Relaxed structures from a DFT study of the reaction Si-CH3 + H2 → Si-H + CH4 of one molecule with one Si-CH3 bond in organosilicate glass (SiCOH) with one methyl group to each Si (modelled as Si22C22O33H66)

They can include metastable forms, forms that only their symmetry keeps from distorting, and reference structures, such as a clean host or a free molecule. Many lattices were held, and may come from another functional. Learned potentials proposed many of the starting structures, and made any amorphous part.

A cell of the film after the gas was taken out (22 C, 66 H, 33 O and 22 Si atoms), relaxed in r2SCAN+rVV10:
143
Lattice="11.7805 -0.0868 0.4694 -0.0951 12.0112 -0.5051 0.4679 -0.5009 11.1745" pbc="T T T"
O 1.079 5.552 -0.024
O 0.852 10.744 0.235
C 10.463 0.202 0.493
H 10.91 1.201 0.497
H 7.915 9.355 0.633
Si 2.435 10.801 0.622
Si 2.551 5.658 0.676
H 2.818 1.224 0.93
H 5.484 8.975 0.87
O 2.813 7.212 1.042
C 8.768 8.792 1.025
H 10.226 3.592 1.109
H 7.256 11.665 1.055
O 7.211 2.709 1.166
H 9.298 5.092 1.196
H 10.112 -0.012 1.508
H 8.37 7.912 1.541
H 5.671 7.384 1.613
H 4.203 0.435 1.666
C 3.109 0.455 1.65
C 9.597 4.205 1.764
C 5.266 8.391 1.771
H 9.272 9.426 1.756
O 2.705 9.73 1.815
H 0.773 1.525 2.049
H 2.531 3.544 1.971
C 6.777 11.857 2.02
Si 3.441 8.297 2.092
C 2.696 4.604 2.182
H 6.085 0.585 2.349
Si 8.12 3.288 2.395
H 6.315 10.934 2.376
H 2.761 0.747 2.644
H 10.228 4.549 2.591
H 3.718 4.697 2.571
H 5.812 8.839 2.607
C 0.142 2.048 2.769
H 0.408 3.109 2.759
H 10.885 1.877 2.911
H 6.732 5.26 2.91
H 2.007 4.906 2.977
H 11.263 9.053 3.034
O 8.613 1.981 3.257
O 9.242 11.524 3.395
C 7.044 4.361 3.455
Si 8.072 0.526 3.735
H 6.143 3.819 3.76
C 3.075 7.805 3.837
H 9.787 8.464 3.823
H 1.999 7.681 3.999
C 10.679 9.082 3.96
H 3.567 6.861 4.094
H 3.416 11.194 4.122
H 7.558 4.676 4.37
Si 10.28 10.815 4.437
H 4.67 0.509 4.467
Si 0.264 1.359 4.461
H 3.434 8.564 4.541
O 11.659 11.674 4.455
H 11.279 8.625 4.754
H 7.481 8.855 4.866
H 0.54 4.96 5.014
O 1.737 1.593 5.095
H 4.069 4.857 5.058
C 4.063 -0.051 5.185
O 7.343 0.697 5.183
H 1.381 9.869 5.321
H 6.628 10.338 5.319
H 4.646 11.461 5.379
C 7.136 9.454 5.718
O 10.915 2 5.838
H 5.447 5.564 5.923
O 9.599 10.878 5.925
C 1.034 4.99 5.992
C 4.504 5.022 6.049
H 1.69 5.866 6.004
Si 2.891 1.038 6.097
H 1.649 4.091 6.084
O 6.181 2.795 6.286
H 7.697 6.549 6.311
H 6.403 8.855 6.267
C 1.143 9.605 6.356
Si 7.178 1.552 6.538
H 1.437 8.564 6.514
H 3.818 5.657 6.616
O 3.602 2.366 6.703
Si 8.567 9.95 6.78
Si 4.812 3.425 6.906
H 11.837 9.578 6.947
O 8.591 2.096 7.062
Si 10.186 2.314 7.249
H 8.253 5.136 7.217
O 2.207 0.224 7.328
C 7.973 6.189 7.309
O 9.402 8.659 7.279
O 10.373 3.9 7.547
Si 1.977 10.766 7.516
O 10.814 6.49 7.606
O 6.504 0.6 7.669
Si 11.517 5.026 7.757
H 5.15 7.843 7.804
H 7.088 6.25 7.948
O 3.473 10.229 7.894
Si 9.384 7.186 7.962
O 8.079 10.79 8.092
H 10.716 0.241 8.448
H 1.458 7.707 8.445
O 4.996 3.677 8.499
C 10.842 1.312 8.635
H 11.908 1.501 8.797
H 2.838 6.647 8.812
C 5.352 8.244 8.802
H 7.744 3.785 8.914
H 6.437 8.332 8.924
O 1.126 10.967 8.883
Si 7.003 -0.173 9.011
Si 4.532 9.878 9.078
O 5.65 11.062 9.139
H 2.17 2.761 9.187
C 1.97 7.16 9.243
O 12.096 4.843 9.274
H 3.077 1.28 9.515
H 4.998 7.506 9.53
H 10.309 1.557 9.557
O 9.309 7.375 9.576
C 2.879 2.293 9.878
Si 4.427 3.287 9.975
C 8.024 3.731 9.968
H 9.116 3.688 10.024
Si 0.815 5.936 9.993
H 2.335 7.884 9.974
O 7.594 0.876 10.086
O 11.25 9.058 10.293
H 7.704 4.669 10.441
O 3.772 9.843 10.502
Si 12.05 10.43 10.655
H 2.378 2.223 10.849
Si 7.213 2.302 10.797
O 5.59 2.465 10.762
O 4.146 4.692 10.761
Si 10.31 7.822 10.787
H 10.066 -0.286 10.996
O 11.298 6.572 11.137

A cell of the film with the gas or its products, at a minimum along the reaction's path (22 C, 68 H, 33 O and 22 Si atoms), relaxed in r2SCAN+rVV10:
145
Lattice="11.9226 0.101 -0.072 0.0994 11.7058 -0.0318 -0.0716 -0.0326 11.9666" pbc="T T T"
O 2.219 3.655 0.1
O 0.74 1.455 0.211
O 6.153 0.218 0.338
Si 4.569 0.595 0.405
O 4.418 2.198 0.453
Si 3.718 3.641 0.737
Si 10.07 10.605 0.8
O 7.037 4.611 1.018
O 8.456 10.643 1.049
H 4.394 7.827 1.135
H 2.846 8.689 1.11
O 10.562 0.362 1.198
H 2.887 6.947 1.416
Si 11.762 1.412 1.487
H 8.386 2.055 1.53
H 8.006 7.519 1.464
H 0.306 5.553 1.59
C 3.407 7.891 1.609
H 11.933 9.247 1.618
Si 7.271 11.622 1.565
H 10.429 8.321 1.679
O 4.056 11.656 1.732
O 11.086 2.857 1.783
C 10.862 9.311 1.846
C 7.822 1.493 2.281
O 9.336 4.738 2.273
Si 7.788 5.218 2.32
C 7.674 7.053 2.396
C 3.709 3.991 2.541
H 7.003 2.135 2.623
C 0.133 5.311 2.645
H 6.639 7.36 2.571
Si 10.756 4.121 2.741
O 6.364 10.848 2.696
H 3.361 5.004 2.763
H 1.357 11.449 2.801
H 4.732 3.915 2.928
H 10.752 9.548 2.91
C 0.86 0.752 2.986
H 8.491 1.318 3.131
H 1.715 1.419 3.135
H 3.078 3.286 3.09
H 1.081 4.972 3.072
H 11.758 6.332 3.086
Si 4.8 11.142 3.102
H 8.278 7.456 3.217
Si 3.561 8.264 3.412
O 7.063 4.524 3.612
O 4.065 9.81 3.613
H 0.266 0.761 3.906
H 1.161 8.61 3.906
H 5.026 1.667 4.122
O 4.713 7.298 4.064
O 10.672 3.568 4.276
C 1.995 8.079 4.378
C 4.6 0.715 4.453
H 1.722 7.024 4.475
H 3.559 0.896 4.743
H 11.419 7.602 5.116
Si 7.164 4.793 5.215
H 5.145 0.395 5.347
H 2.209 3.248 5.422
H 9.679 7.362 5.413
H 2.112 8.48 5.393
O 6.696 6.318 5.513
H 1.537 3.541 5.558
O 8.721 4.712 5.648
Si 5.323 7.178 5.571
H 6.295 9.419 5.571
H 5.104 3.594 5.836
Si 10.102 3.87 5.77
C 10.643 7.587 5.884
H 6.528 2.545 5.99
H 0.144 11.388 6.014
H 9.232 1.593 6.099
C 6.156 3.563 6.139
H 1.901 11.262 6.153
H 10.584 8.586 6.326
C 5.699 8.838 6.284
O 4.219 6.341 6.436
H 4.784 9.401 6.498
O 11.145 4.837 6.567
C 9.824 2.301 6.69
C 0.994 11.588 6.675
H 0.963 0.965 6.856
H 10.757 1.806 6.969
H 6.207 3.788 7.21
Si 10.977 6.336 7.194
H 6.282 8.74 7.206
H 3.701 1.249 7.515
H 9.272 2.512 7.613
O 0.967 9.078 7.942
H 2.212 4.409 7.96
Si 3.905 6.181 8.024
H 3.836 3.716 8.085
O 0.427 6.521 8.096
H 4.777 11.597 8.069
H 8.275 11.293 8.16
O 9.732 6.319 8.252
Si 0.824 10.662 8.259
C 4.182 0.821 8.401
C 3.197 4.537 8.419
O 2.894 7.373 8.462
H 4.959 1.52 8.731
Si 1.333 7.708 8.74
O 5.307 6.411 8.815
O 11.302 11.045 8.883
O 9.934 8.805 9.066
O 7.608 7.603 9.194
C 8.494 11.297 9.233
O 2.01 11.055 9.299
Si 9.204 7.374 9.369
H 5.21 9.529 9.405
H 6.04 3.732 9.453
H 3.081 4.445 9.505
H 8.502 0.634 9.584
Si 10.023 10.342 9.604
Si 2.961 0.511 9.746
H 11.174 2.96 9.689
H 0.212 4.346 9.769
H 7.632 10.876 9.761
Si 6.156 7.313 9.866
H 7.719 3.892 9.996
O 2.147 1.881 10.065
C 11.765 3.629 10.325
C 6.696 3.678 10.327
C 5.323 8.891 10.287
C 1.116 7.891 10.56
H 6.67 2.654 10.717
H 4.322 8.715 10.692
H 0.119 8.23 10.849
H 1.836 8.636 10.918
H 5.895 9.453 11.035
H 11.097 4.049 11.084
C 9.612 6.747 11.053
H 1.331 6.947 11.075
O 3.823 11.691 11.055
Si 1.214 2.601 11.19
O 6.39 6.417 11.206
H 10.689 6.589 11.163
O 10.282 10.259 11.206
H 9.112 5.796 11.257
Si 6.139 4.865 11.622
H 9.292 7.46 11.819
O 4.54 4.71 11.909

A cell of the film with the gas or its products, at a minimum along the reaction's path (22 C, 68 H, 33 O and 22 Si atoms), relaxed in r2SCAN+rVV10:
145
Lattice="11.9226 0.101 -0.072 0.0994 11.7058 -0.0318 -0.0716 -0.0326 11.9666" pbc="T T T"
O 2.37 3.725 -0.022
O 4.798 4.719 0.308
O 6.145 0.202 0.384
O 0.93 1.541 0.402
Si 4.557 0.556 0.479
O 4.407 2.156 0.583
Si 10.098 10.605 0.836
Si 3.744 3.616 0.853
H 0.644 7.278 0.916
O 10.622 0.394 1.025
O 8.48 10.677 1.038
O 7.356 4.606 1.084
H 0.985 5.54 1.097
H 4.629 8.075 1.227
H 2.94 8.606 1.165
H 11.297 6.283 1.44
H 3.331 6.892 1.398
C 0.445 6.393 1.515
Si 11.849 1.314 1.563
H 8.427 2.024 1.579
H 8.297 7.433 1.591
Si 7.283 11.614 1.594
C 3.632 7.911 1.655
O 4.069 11.578 1.798
H 10.438 8.453 1.985
H 11.917 9.417 1.977
O 11.201 2.715 2.066
C 10.829 9.468 2.083
C 7.836 1.479 2.321
Si 7.988 5.164 2.471
H 0.772 6.568 2.539
C 7.911 7.001 2.518
H 7.024 2.139 2.643
C 3.408 3.895 2.64
O 9.53 4.649 2.601
H 6.872 7.326 2.629
H 1.507 11.225 2.617
O 6.403 10.811 2.727
H 2.874 4.839 2.793
C 0.841 0.386 3.002
H 2.792 3.094 3.062
H 10.603 9.814 3.098
H 8.48 1.294 3.189
Si 10.796 3.819 3.17
H 4.346 3.95 3.202
Si 4.844 11.103 3.165
H 11.918 4.734 3.399
H 8.478 7.416 3.357
H 1.559 1.078 3.456
Si 3.697 8.22 3.474
O 7.136 4.48 3.69
O 4.121 9.786 3.729
H 0.153 0.063 3.789
H 1.283 8.475 4.017
H 5.12 1.644 4.125
O 4.892 7.297 4.112
C 2.142 7.944 4.441
C 4.678 0.709 4.484
H 1.89 6.88 4.513
O 10.476 3.076 4.588
H 3.647 0.92 4.786
H 11.262 7.088 4.795
Si 7.167 4.718 5.304
H 5.229 0.397 5.378
H 9.58 7.189 5.365
H 2.283 8.312 5.465
O 6.839 6.285 5.58
Si 5.475 7.162 5.627
C 10.628 7.315 5.657
H 6.437 9.404 5.663
H 4.992 3.634 5.8
O 8.669 4.494 5.856
H 10.786 8.364 5.93
H 6.362 2.527 6.032
Si 10.015 3.62 6.062
H 11.93 11.718 6.109
C 6.023 3.56 6.157
H 1.764 11.426 6.196
C 5.837 8.813 6.365
O 4.375 6.3 6.465
H 4.915 9.367 6.571
H 9.075 1.453 6.702
O 11.126 4.656 6.659
C 0.802 0.021 6.833
H 0.913 1.083 7.078
Si 10.977 6.226 7.103
C 9.697 2.209 7.194
H 6.029 3.786 7.23
H 6.409 8.709 7.292
H 10.606 1.717 7.547
H 3.745 1.189 7.573
H 2.215 4.414 7.748
O 0.443 6.52 7.928
O 0.93 9.111 7.854
Si 3.91 6.175 8.015
H 9.149 2.57 8.071
H 3.791 3.72 8.176
O 9.749 6.322 8.17
H 4.831 11.564 8.17
O 2.897 7.415 8.291
Si 0.804 10.666 8.306
C 3.113 4.558 8.358
H 8.261 11.375 8.406
C 4.209 0.781 8.477
Si 1.329 7.713 8.589
H 4.964 1.498 8.819
O 5.224 6.351 8.957
O 9.87 8.787 9.05
O 11.317 10.989 9.019
O 7.589 7.473 9.183
Si 9.2 7.322 9.323
O 2.036 10.986 9.323
H 2.815 4.512 9.412
H 5.282 9.468 9.494
C 8.524 11.297 9.466
H 5.976 3.664 9.658
Si 10.031 10.267 9.709
Si 2.96 0.46 9.793
H 0.128 4.219 9.785
H 8.578 0.606 9.882
Si 6.171 7.228 9.944
H 11.089 2.857 9.979
H 7.67 10.868 10.001
O 2.111 1.816 10.086
H 7.693 3.754 10.088
C 1.147 7.821 10.412
C 5.391 8.832 10.379
C 6.686 3.584 10.487
C 11.758 3.577 10.463
H 0.152 8.119 10.749
H 1.863 8.559 10.792
H 4.391 8.683 10.798
H 6.644 2.564 10.885
H 1.394 6.855 10.866
H 10.747 6.499 11.031
C 9.669 6.667 10.978
H 5.985 9.384 11.117
O 3.8 11.671 11.127
Si 1.29 2.61 11.245
H 9.172 5.715 11.187
H 11.195 4.085 11.252
O 6.466 6.346 11.281
O 10.322 10.042 11.299
Si 6.28 4.815 11.798
H 9.398 7.369 11.772

A cell of the film after the reaction, with the volatile product taken out (21 C, 64 H, 33 O and 22 Si atoms), relaxed in r2SCAN+rVV10:
140
Lattice="11.9226 0.101 -0.072 0.0994 11.7058 -0.0318 -0.0716 -0.0326 11.9666" pbc="T T T"
O 2.236 3.654 0.088
O 4.647 4.712 0.158
O 0.794 1.437 0.312
O 6.134 0.221 0.515
Si 4.542 0.568 0.571
O 4.365 2.167 0.655
Si 3.668 3.624 0.862
Si 10.035 10.603 0.871
O 7.134 4.589 1.114
H 3.159 8.669 1.07
O 10.528 0.386 1.168
H 4.827 8.105 1.24
O 8.435 10.631 1.2
H 3.506 6.94 1.263
Si 11.762 1.369 1.544
H 8.058 7.491 1.54
C 3.799 7.944 1.585
H 11.948 9.29 1.636
H 8.384 2.014 1.736
Si 7.249 11.598 1.735
H 10.457 8.361 1.824
O 11.134 2.831 1.881
C 10.893 9.36 1.925
O 4.026 11.593 1.879
O 9.408 4.728 2.428
Si 7.852 5.205 2.43
C 7.815 1.451 2.481
C 7.754 7.041 2.488
C 3.456 4.01 2.649
H 6.727 7.354 2.694
H 7.007 2.1 2.834
H 2.899 4.942 2.784
H 11.862 5.064 2.798
O 6.337 10.803 2.849
H 1.31 11.329 2.81
Si 10.797 4.051 2.884
H 10.847 9.637 2.984
C 0.781 0.607 3.054
H 4.432 4.133 3.133
H 2.907 3.219 3.171
H 1.609 1.273 3.317
H 8.483 1.251 3.327
H 8.388 7.448 3.283
Si 4.768 11.088 3.253
Si 3.682 8.186 3.411
O 7.096 4.522 3.708
H 1.236 8.427 3.684
O 4.035 9.752 3.769
H 0.128 0.525 3.928
H 1.754 6.768 4.027
O 4.819 7.266 4.149
C 2.024 7.823 4.145
H 4.965 1.625 4.243
O 10.721 3.466 4.401
C 4.557 0.672 4.592
H 3.515 0.84 4.886
H 11.488 7.376 5.138
H 2.03 8.043 5.22
Si 7.21 4.753 5.317
H 5.114 0.374 5.487
H 9.746 7.275 5.485
O 6.753 6.273 5.649
O 8.77 4.645 5.735
Si 5.392 7.158 5.67
H 6.386 9.388 5.654
H 5.147 3.556 5.935
Si 10.133 3.78 5.891
C 10.733 7.456 5.924
H 6.562 2.49 6.033
H 9.209 1.522 6.191
C 6.203 3.507 6.22
H 0.167 11.34 6.154
H 10.753 8.478 6.315
H 1.923 11.195 6.277
C 5.785 8.818 6.372
O 4.256 6.351 6.52
H 4.874 9.389 6.581
O 11.176 4.726 6.707
C 9.811 2.211 6.794
C 1.023 11.526 6.81
H 1.002 0.901 7.002
H 10.732 1.694 7.077
H 6.273 3.697 7.297
Si 11.011 6.246 7.285
H 6.368 8.72 7.293
H 3.763 1.131 7.635
H 9.255 2.425 7.713
H 2.274 4.327 7.878
H 3.901 3.656 8.097
Si 3.93 6.123 8.097
O 0.989 9.003 8.053
H 8.366 11.258 8.127
O 0.441 6.444 8.216
H 4.85 11.507 8.232
O 9.74 6.264 8.309
C 3.225 4.458 8.406
Si 0.859 10.585 8.387
C 4.235 0.728 8.537
O 2.907 7.287 8.58
H 4.995 1.446 8.865
O 5.322 6.325 8.913
Si 1.348 7.633 8.855
O 11.344 10.972 9.026
O 9.944 8.744 9.124
C 8.514 11.239 9.212
O 7.623 7.528 9.282
Si 9.223 7.311 9.437
H 5.228 9.44 9.431
O 2.055 10.963 9.423
H 3.034 4.333 9.477
H 8.489 0.568 9.595
H 5.971 3.663 9.61
H 11.177 2.836 9.74
Si 10.018 10.279 9.667
H 7.624 10.795 9.671
H 0.188 4.239 9.78
Si 2.99 0.437 9.863
Si 6.17 7.242 9.953
O 2.158 1.807 10.127
H 7.668 3.797 10.103
C 5.338 8.833 10.335
C 11.757 3.531 10.357
C 6.651 3.604 10.465
C 1.125 7.835 10.672
H 4.337 8.671 10.743
H 6.62 2.586 10.869
H 0.128 8.187 10.947
H 1.847 8.581 11.024
H 11.085 3.96 11.108
C 9.652 6.683 11.116
H 5.911 9.418 11.064
Si 1.231 2.555 11.237
H 10.724 6.484 11.2
H 1.326 6.898 11.204
O 3.825 11.664 11.204
H 9.121 5.752 11.337
O 6.398 6.362 11.304
O 10.173 10.191 11.281
Si 6.159 4.819 11.762
H 9.38 7.411 11.885

A cell of the film after the reaction, with the volatile product taken out (21 C, 64 H, 33 O and 22 Si atoms), relaxed in r2SCAN+rVV10:
140
Lattice="11.9226 0.101 -0.072 0.0994 11.7058 -0.0318 -0.0716 -0.0326 11.9666" pbc="T T T"
O 2.236 3.659 0.106
O 4.645 4.722 0.172
O 0.798 1.442 0.329
O 6.134 0.221 0.509
Si 4.544 0.575 0.565
O 4.373 2.175 0.652
Si 3.673 3.627 0.873
Si 10.034 10.603 0.885
O 7.138 4.604 1.118
H 3.118 8.664 1.084
O 10.524 0.389 1.174
H 4.793 8.115 1.237
O 8.434 10.63 1.207
H 3.481 6.939 1.28
Si 11.762 1.364 1.558
H 8.077 7.5 1.559
C 3.771 7.946 1.594
H 8.372 2.02 1.716
H 11.953 9.311 1.665
Si 7.247 11.601 1.734
H 10.472 8.362 1.831
O 11.137 2.824 1.907
C 10.894 9.365 1.944
O 4.024 11.599 1.871
O 9.411 4.726 2.438
Si 7.857 5.21 2.437
C 7.812 1.459 2.469
C 7.765 7.046 2.503
C 3.47 3.999 2.663
H 6.738 7.364 2.704
H 7.004 2.107 2.826
H 2.912 4.93 2.81
H 11.863 5.054 2.829
O 6.332 10.812 2.85
H 1.31 11.308 2.798
Si 10.794 4.045 2.906
H 10.833 9.634 3.005
C 0.783 0.584 3.057
H 4.45 4.122 3.14
H 2.929 3.203 3.184
Si 4.762 11.098 3.249
H 1.613 1.244 3.326
H 8.489 1.268 3.31
H 8.395 7.447 3.304
Si 3.672 8.197 3.42
O 7.098 4.525 3.712
H 1.225 8.428 3.704
O 4.028 9.764 3.767
H 0.133 0.49 3.933
H 1.757 6.777 4.068
H 4.968 1.637 4.229
O 4.817 7.282 4.151
C 2.02 7.836 4.17
O 10.703 3.459 4.422
C 4.553 0.688 4.582
H 3.512 0.865 4.873
H 11.465 7.341 5.114
H 2.03 8.071 5.241
Si 7.201 4.759 5.322
H 5.105 0.391 5.479
H 9.727 7.292 5.495
O 6.75 6.282 5.647
H 6.398 9.399 5.648
Si 5.394 7.173 5.67
O 8.756 4.642 5.753
H 5.127 3.573 5.928
Si 10.12 3.78 5.912
C 10.726 7.453 5.914
H 6.537 2.502 6.042
H 9.214 1.515 6.217
C 6.18 3.522 6.221
H 0.136 11.361 6.171
H 10.782 8.481 6.287
H 1.893 11.222 6.285
C 5.797 8.832 6.368
O 4.258 6.373 6.525
H 4.89 9.409 6.58
O 11.164 4.731 6.72
C 9.797 2.216 6.825
C 0.996 11.548 6.822
H 0.971 0.923 7.016
H 10.715 1.71 7.135
H 6.242 3.716 7.297
Si 11.002 6.256 7.286
H 6.383 8.732 7.287
H 3.741 1.151 7.628
H 9.218 2.436 7.729
H 2.255 4.358 7.875
H 3.88 3.681 8.091
Si 3.918 6.147 8.099
O 0.965 9.023 8.06
O 0.432 6.46 8.214
H 8.334 11.282 8.178
H 4.827 11.525 8.221
O 9.73 6.282 8.31
C 3.206 4.483 8.403
Si 0.84 10.604 8.397
C 4.216 0.747 8.527
O 2.895 7.315 8.57
H 4.979 1.463 8.852
O 5.304 6.343 8.929
Si 1.335 7.651 8.854
O 11.328 10.991 9.043
O 9.926 8.762 9.128
O 7.61 7.536 9.286
C 8.504 11.264 9.26
Si 9.211 7.325 9.44
H 5.236 9.465 9.443
O 2.042 10.98 9.427
H 3.015 4.354 9.475
H 8.499 0.594 9.637
H 5.95 3.676 9.622
Si 10.007 10.291 9.687
H 7.617 10.834 9.738
H 11.15 2.84 9.794
H 0.167 4.238 9.796
Si 2.98 0.454 9.862
Si 6.159 7.259 9.963
O 2.148 1.823 10.136
H 7.653 3.841 10.086
C 5.335 8.854 10.345
C 11.745 3.541 10.391
C 6.646 3.63 10.465
C 1.117 7.842 10.674
H 4.331 8.699 10.747
H 6.64 2.61 10.868
H 0.118 8.182 10.954
H 1.833 8.592 11.028
H 11.088 3.982 11.148
C 9.641 6.695 11.118
H 5.908 9.432 11.079
H 10.713 6.502 11.205
H 1.328 6.903 11.199
O 3.827 11.679 11.195
Si 1.227 2.565 11.256
H 9.115 5.76 11.335
O 6.387 6.381 11.316
O 10.179 10.18 11.299
Si 6.155 4.837 11.77
H 9.362 7.419 11.888

A cell of the film after the gas was taken out (22 C, 66 H, 33 O and 22 Si atoms), relaxed in r2SCAN+rVV10:
143
Lattice="11.9226 0.101 -0.072 0.0994 11.7058 -0.0318 -0.0716 -0.0326 11.9666" pbc="T T T"
O 2.197 3.642 0.107
O 0.741 1.427 0.205
O 6.142 0.222 0.357
Si 4.559 0.603 0.427
O 4.409 2.206 0.472
Si 3.695 3.644 0.747
Si 10.051 10.593 0.801
O 7.001 4.606 1.028
H 2.958 8.787 1.101
O 8.438 10.628 1.058
O 10.534 0.362 1.165
H 4.484 7.888 1.158
H 2.95 7.038 1.373
Si 11.758 1.379 1.476
H 8.384 2.042 1.537
H 0.228 5.573 1.548
H 8.035 7.481 1.46
C 3.484 7.966 1.602
H 11.926 9.261 1.63
Si 7.261 11.615 1.58
H 10.431 8.324 1.707
O 11.116 2.834 1.793
O 4.048 11.672 1.759
C 10.856 9.32 1.861
C 7.825 1.482 2.293
O 9.309 4.661 2.267
Si 7.777 5.19 2.324
C 7.718 7.028 2.402
C 3.678 4.014 2.549
H 7.011 2.127 2.641
C 0.083 5.33 2.607
H 6.698 7.365 2.609
Si 10.751 4.1 2.734
O 6.353 10.846 2.713
H 1.352 11.375 2.734
H 3.321 5.029 2.751
H 4.7 3.953 2.939
H 10.748 9.567 2.924
C 0.837 0.663 2.964
H 1.05 5.025 3.017
H 8.501 1.304 3.137
H 3.051 3.313 3.111
H 11.688 6.344 3.05
Si 4.796 11.168 3.13
H 1.681 1.331 3.163
H 8.359 7.414 3.203
Si 3.589 8.3 3.416
O 7.04 4.518 3.621
O 4.046 9.853 3.668
H 0.226 0.614 3.871
H 1.182 8.61 3.882
H 5.083 1.695 4.123
O 4.754 7.348 4.066
O 10.7 3.565 4.277
C 2.008 8.057 4.343
H 1.732 6.999 4.378
C 4.628 0.76 4.464
H 3.592 0.975 4.75
H 11.447 7.573 5.108
Si 7.173 4.8 5.22
H 5.161 0.435 5.364
H 9.701 7.37 5.399
H 2.107 8.406 5.378
O 6.717 6.329 5.513
O 8.738 4.717 5.62
Si 5.356 7.208 5.574
H 6.339 9.441 5.583
Si 10.114 3.869 5.764
H 5.124 3.606 5.882
C 10.667 7.58 5.873
H 6.55 2.562 6.033
H 0.129 11.402 6.042
H 9.227 1.596 6.08
C 6.178 3.582 6.173
H 1.886 11.262 6.165
H 10.627 8.584 6.306
C 5.751 8.857 6.3
O 4.239 6.377 6.426
H 4.841 9.423 6.531
O 11.146 4.832 6.578
C 9.811 2.302 6.681
C 0.986 11.593 6.697
H 0.963 0.969 6.883
H 10.735 1.802 6.979
H 6.242 3.821 7.24
Si 10.973 6.333 7.195
H 6.347 8.748 7.212
H 3.72 1.211 7.527
H 9.242 2.517 7.592
H 2.23 4.394 7.81
Si 3.9 6.182 8.004
O 0.959 9.076 7.95
H 3.852 3.717 8.054
O 0.411 6.52 8.116
H 4.809 11.586 8.117
O 9.711 6.326 8.232
H 8.279 11.338 8.178
C 3.179 4.529 8.341
Si 0.822 10.659 8.276
C 4.195 0.807 8.426
O 2.883 7.365 8.453
Si 1.327 7.706 8.747
H 4.957 1.523 8.753
O 5.288 6.388 8.826
O 11.303 11.039 8.909
O 9.906 8.81 9.046
O 7.588 7.592 9.197
O 2.013 11.046 9.313
C 8.496 11.317 9.251
H 2.984 4.428 9.414
Si 9.188 7.375 9.357
H 5.177 9.509 9.386
H 5.995 3.709 9.472
H 8.513 0.647 9.623
Si 10.011 10.337 9.609
H 11.152 2.928 9.703
Si 2.962 0.503 9.761
H 0.193 4.312 9.755
H 7.627 10.895 9.768
Si 6.136 7.303 9.868
H 7.679 3.906 9.985
O 2.147 1.877 10.065
C 11.75 3.604 10.325
C 6.666 3.674 10.335
C 5.298 8.883 10.275
C 1.124 7.893 10.568
H 6.667 2.654 10.735
H 4.301 8.707 10.689
H 0.125 8.225 10.862
H 1.839 8.645 10.919
C 9.615 6.749 11.037
H 5.873 9.455 11.012
H 11.089 4.036 11.084
H 10.692 6.58 11.128
H 1.348 6.952 11.085
O 3.811 11.692 11.081
Si 1.204 2.584 11.19
H 9.108 5.802 11.248
O 6.372 6.415 11.214
O 10.257 10.219 11.212
Si 6.11 4.864 11.629
H 9.315 7.465 11.806
O 4.509 4.717 11.915
